Relaxed crystal structures

BaSc2Sn3 (P-3m1), relaxed in r2SCAN:
{"group": "P-3m1", "cell": {"a": 4.854, "c": 8.859}, "sites": [["Ba", "1a", 0, 0, 0], ["Sc", "2d", "1/3", "2/3", 0.3732], ["Sn", "1b", 0, 0, 0.5], ["Sn", "2d", "1/3", "2/3", 0.7484]]}

BaSc2Sn3 (P6/mmm), relaxed in r2SCAN:
{"group": "P6/mmm", "cell": {"a": 6.593, "c": 4.577}, "sites": [["Ba", "1a", 0, 0, 0], ["Sc", "2c", "1/3", "2/3", 0], ["Sn", "3g", 0.5, 0, 0.5]]}

BaSc2Sn3 (I4/mmm), relaxed in r2SCAN:
{"group": "I4/mmm", "cell": {"a": 4.554, "c": 35.329}, "sites": [["Ba", "4e", 0, 0, 0.3379], ["Sc", "8g", 0, 0.5, 0.061], ["Sn", "2a", 0, 0, 0], ["Sn", "2b", 0, 0, 0.5], ["Sn", "4e", 0, 0, 0.1143], ["Sn", "4d", 0, 0.5, 0.25]]}

BaSc2Sn3 (C2/m), relaxed in r2SCAN:
{"group": "C2/m", "cell": {"a": 8.326, "b": 14.42, "c": 36.383, "beta": 94.37}, "sites": [["Sc", "4g", 0, 0.3333, 0], ["Sc", "4i", 0.25, 0, 0.0413], ["Sc", "8j", 0.8957, 0.1181, 0.0413], ["Sn", "4i", 0.6169, 0, 0.043], ["Sn", "8j", 0.2131, 0.1987, 0.043], ["Sc", "8j", 0.0288, 0.3333, 0.0863], ["Sc", "4i", 0.796, 0, 0.1237], ["Sc", "8j", 0.1638, 0.1226, 0.1237], ["Sn", "4i", 0.4388, 0, 0.1288], ["Sn", "8j", 0.845, 0.1979, 0.1288], ["Sc", "8j", 0.0593, 0.3333, 0.1778], ["Sc", "4i", 0.0637, 0, 0.191], ["Sn", "4i", 0.7305, 0, 0.2083], ["Sn", "8j", 0.2389, 0.1695, 0.2083], ["Ba", "4i", 0.4275, 0, 0.2705], ["Ba", "8j", 0.9215, 0.1687, 0.2705], ["Sn", "4i", 0.1105, 0, 0.3315], ["Sn", "8j", 0.1109, 0.3333, 0.3328], ["Sn", "4i", 0.7888, 0, 0.3634], ["Sn", "8j", 0.2873, 0.1661, 0.3633], ["Ba", "4i", 0.4751, 0, 0.4236], ["Ba", "8j", 0.9743, 0.167, 0.4236], ["Sn", "4i", 0.1613, 0, 0.4843], ["Sn", "8j", 0.1616, 0.3334, 0.4845]]}

BaSc2Sn3 (Pmma), relaxed in r2SCAN:
{"group": "Pmma", "cell": {"a": 6.715, "b": 4.446, "c": 12.105}, "sites": [["Ba", "2e", 0.25, 0, 0.7465], ["Sc", "2e", 0.25, 0, 0.0773], ["Sc", "2d", 0, 0.5, 0.5], ["Sn", "2b", 0, 0.5, 0], ["Sn", "2f", 0.25, 0.5, 0.2656], ["Sn", "2e", 0.25, 0, 0.4338]]}

BaSc2Sn3 (C2/m), relaxed in r2SCAN:
{"group": "C2/m", "cell": {"a": 8.488, "b": 14.561, "c": 18.482, "beta": 98.51}, "sites": [["Sc", "4g", 0, 0.3248, 0], ["Sc", "4i", 0.7768, 0, 0.087], ["Sc", "8j", 0.1472, 0.1241, 0.073], ["Sn", "4i", 0.4229, 0, 0.0714], ["Sn", "8j", 0.8289, 0.2013, 0.0916], ["Sc", "8j", 0.0535, 0.3452, 0.1771], ["Sn", "4i", 0.7463, 0, 0.2409], ["Sn", "8j", 0.243, 0.1771, 0.2256], ["Ba", "4i", 0.4431, 0, 0.3493], ["Ba", "8j", 0.9534, 0.1676, 0.3496], ["Sn", "4i", 0.1557, 0, 0.4696], ["Sn", "8j", 0.1574, 0.3339, 0.4707]]}

BaSc2Sn3 (P-1), relaxed in r2SCAN:
{"group": "P-1", "cell": {"a": 40.054, "b": 8.948, "c": 5.948, "alpha": 90.13, "beta": 85.12, "gamma": 92.36}, "sites": [["Sn", "2i", 0, 0, 0.2496], ["Sc", "2i", 0.0293, 0.7434, 0.9832], ["Sc", "2i", 0.0301, 0.2649, 0.4828], ["Sn", "2i", 0.0346, 0.4084, 0.98], ["Sn", "2i", 0.0338, 0.6011, 0.4807], ["Sc", "2i", 0.0679, 0.1265, 0.9612], ["Sc", "2i", 0.067, 0.8965, 0.4616], ["Sc", "2i", 0.0926, 0.515, 0.1971], ["Sc", "2i", 0.0927, 0.5149, 0.6967], ["Sn", "2i", 0.099, 0.8256, 0.9433], ["Sn", "2i", 0.1002, 0.2084, 0.4425], ["Sn", "2i", 0.1403, 0.3206, 0.9203], ["Sn", "2i", 0.1384, 0.7278, 0.4204], ["Sc", "2i", 0.1502, 0.0259, 0.163], ["Sc", "2i", 0.1501, 0.0259, 0.6653], ["Sc", "2i", 0.1637, 0.6472, 0.9047], ["Sc", "2i", 0.1672, 0.4164, 0.4057], ["Sn", "2i", 0.2107, 0.919, 0.8795], ["Sn", "2i", 0.2103, 0.1548, 0.3795], ["Sc", "2i", 0.2139, 0.2697, 0.8764], ["Sc", "2i", 0.2105, 0.8192, 0.3823], ["Sn", "2i", 0.2251, 0.5581, 0.1153], ["Sn", "2i", 0.2266, 0.5571, 0.627], ["Sn", "2i", 0.2862, 0.1602, 0.8346], ["Sn", "2i", 0.2762, 0.004, 0.3636], ["Ba", "2i", 0.2958, 0.7663, 0.8519], ["Ba", "2i", 0.2878, 0.3855, 0.3197], ["Sn", "2i", 0.3379, 0.409, 0.7864], ["Ba", "2i", 0.3676, 0.1104, 0.3803], ["Ba", "2i", 0.3828, 0.6063, 0.3298], ["Sn", "2i", 0.4054, 0.3517, 0.8864], ["Sn", "2i", 0.3945, 0.8581, 0.8263], ["Sn", "2i", 0.4455, 0.1025, 0.7516], ["Sn", "2i", 0.4448, 0.6256, 0.7701], ["Ba", "2i", 0.4656, 0.3641, 0.2877], ["Ba", "2i", 0.4628, 0.875, 0.2534]]}

BaSc2Sn3 (P6/mmm), relaxed in r2SCAN:
{"group": "P6/mmm", "cell": {"a": 11.109, "c": 4.836}, "sites": [["Ba", "1a", 0, 0, 0], ["Ba", "2d", "1/3", "2/3", 0.5], ["Sc", "6l", 0.1812, 0.3624, 0], ["Sn", "3f", 0.5, 0, 0], ["Sn", "6k", 0.2814, 0, 0.5]]}

BaSc2Sn3 (P-3m1), relaxed in r2SCAN:
{"group": "P-3m1", "cell": {"a": 4.808, "c": 18.011}, "sites": [["Sc", "2d", "1/3", "2/3", 0.0419], ["Sn", "2c", 0, 0, 0.0854], ["Sc", "2d", "1/3", "2/3", 0.8387], ["Sn", "2d", "1/3", "2/3", 0.2209], ["Ba", "2c", 0, 0, 0.3469], ["Sn", "2d", "1/3", "2/3", 0.5313]]}

BaSc2Sn3 (P-1), relaxed in r2SCAN:
{"group": "P-1", "cell": {"a": 8.426, "b": 12.789, "c": 14.588, "alpha": 65.37, "beta": 89.6, "gamma": 85.92}, "sites": [["Ba", "2i", 0.0488, 0.129, 0.268], ["Ba", "2i", 0.067, 0.1758, 0.9164], ["Ba", "2i", 0.4289, 0.8588, 0.4971], ["Ba", "2i", 0.435, 0.8521, 0.1671], ["Sc", "2i", 0.0015, 0.5254, 0.8207], ["Sc", "2i", 0.1067, 0.5813, 0.348], ["Sc", "2i", 0.1126, 0.6363, 0.5662], ["Sc", "2i", 0.248, 0.3532, 0.5604], ["Sc", "2i", 0.2603, 0.6541, 0.9504], ["Sc", "2i", 0.3808, 0.3668, 0.1639], ["Sc", "2i", 0.391, 0.4214, 0.9069], ["Sc", "2i", 0.4958, 0.4774, 0.341], ["Sn", "2i", 0.099, 0.1223, 0.5137], ["Sn", "2i", 0.0921, 0.8135, 0.3435], ["Sn", "2i", 0.1026, 0.3857, 0.0316], ["Sn", "2i", 0.2147, 0.3408, 0.3598], ["Sn", "2i", 0.2199, 0.4023, 0.7365], ["Sn", "2i", 0.2398, 0.9123, 0.9088], ["Sn", "2i", 0.2668, 0.0942, 0.7001], ["Sn", "2i", 0.2821, 0.6062, 0.1633], ["Sn", "2i", 0.2919, 0.6646, 0.7398], ["Sn", "2i", 0.3907, 0.6193, 0.4463], ["Sn", "2i", 0.4254, 0.1855, 0.0646], ["Sn", "2i", 0.4749, 0.8816, 0.7287]]}
